Relaxed point defects in Ag5Nb8O24 (P222)

Each is one defect in a periodic cell, named by the atoms that it adds and removes. Nearby atoms may have rearranged, and its site needn't be the most stable one. Unless it was free, the lattice is the bulk crystal's, which may come from another functional.

One O vacancy (Ag10Nb16O47, net moment 4 μB), relaxed in r2SCAN:
73
Lattice="7.7504 7.7592 0 -7.7504 0 -7.7855 -15.5008 15.5185 -15.5709" pbc="T T T"
O -17.155 19.419 -21.714
O -15.452 21.693 -21.727
Nb -17.597 17.585 -21.551
O -20.982 15.591 -21.188
O -13.986 17.829 -19.561
Ag -19.372 15.488 -19.485
O -17.15 17.691 -19.494
O -17.741 15.515 -17.835
Nb -13.582 17.615 -17.817
O -11.679 17.758 -17.809
O -11.646 20.993 -17.794
O -13.306 15.611 -17.665
Nb -9.786 21.201 -17.411
O -15.516 13.925 -17.166
O -15.454 17.113 -17.151
O -9.4 19.37 -17.182
O -13.228 13.863 -15.571
Ag -15.472 15.509 -15.57
Ag -11.744 15.633 -15.614
O -10.096 17.2 -15.576
Ag -7.788 19.425 -15.565
O -10 13.829 -15.527
O -13.83 11.603 -14.023
O -9.338 11.632 -13.955
O -7.705 13.933 -13.968
O -7.773 17.103 -14.035
Nb -13.431 13.421 -13.766
Nb -9.811 9.801 -13.728
Nb -5.921 17.314 -13.676
Nb -9.543 13.681 -13.45
O -11.642 10.038 -13.319
O -11.589 13.247 -13.311
O -9.98 15.534 -13.324
O -5.521 15.534 -13.287
O -9.376 9.916 -11.694
Ag -11.545 11.648 -11.67
O -6.109 13.396 -11.69
O -9.365 13.338 -11.639
Ag -3.863 15.476 -11.64
O -6.313 9.946 -11.547
O -5.515 7.765 -10.053
O -3.886 10.027 -10.042
O -3.902 13.283 -9.993
O -2.216 15.502 -9.978
Nb -9.569 9.588 -9.889
Nb -5.931 13.671 -9.88
Nb -5.713 9.832 -9.625
Nb -2.049 13.45 -9.548
O -7.749 6.152 -9.354
O -1.64 11.588 -9.363
O -6.1 11.662 -9.384
O -7.74 9.335 -9.307
O -5.401 6.185 -7.762
O -2.283 6.162 -7.776
Ag -3.812 7.703 -7.798
O -5.376 9.314 -7.778
O -2.325 9.33 -7.783
Ag -0.007 11.617 -7.778
Ag -0.034 15.478 -7.787
O 0.055 9.368 -6.275
O -6.085 3.827 -6.219
Nb -5.676 5.68 -5.948
O -3.972 2.293 -5.579
Nb -1.762 5.916 -5.616
O -3.849 5.51 -5.528
O -2.182 7.774 -5.518
Nb 1.775 9.65 -5.499
Ag -3.775 3.912 -3.877
O 1.634 5.585 -3.924
O -1.606 5.578 -3.827
Nb -1.816 1.841 -2.129
Nb 1.825 5.908 -2.132
O 1.62 3.851 -1.545
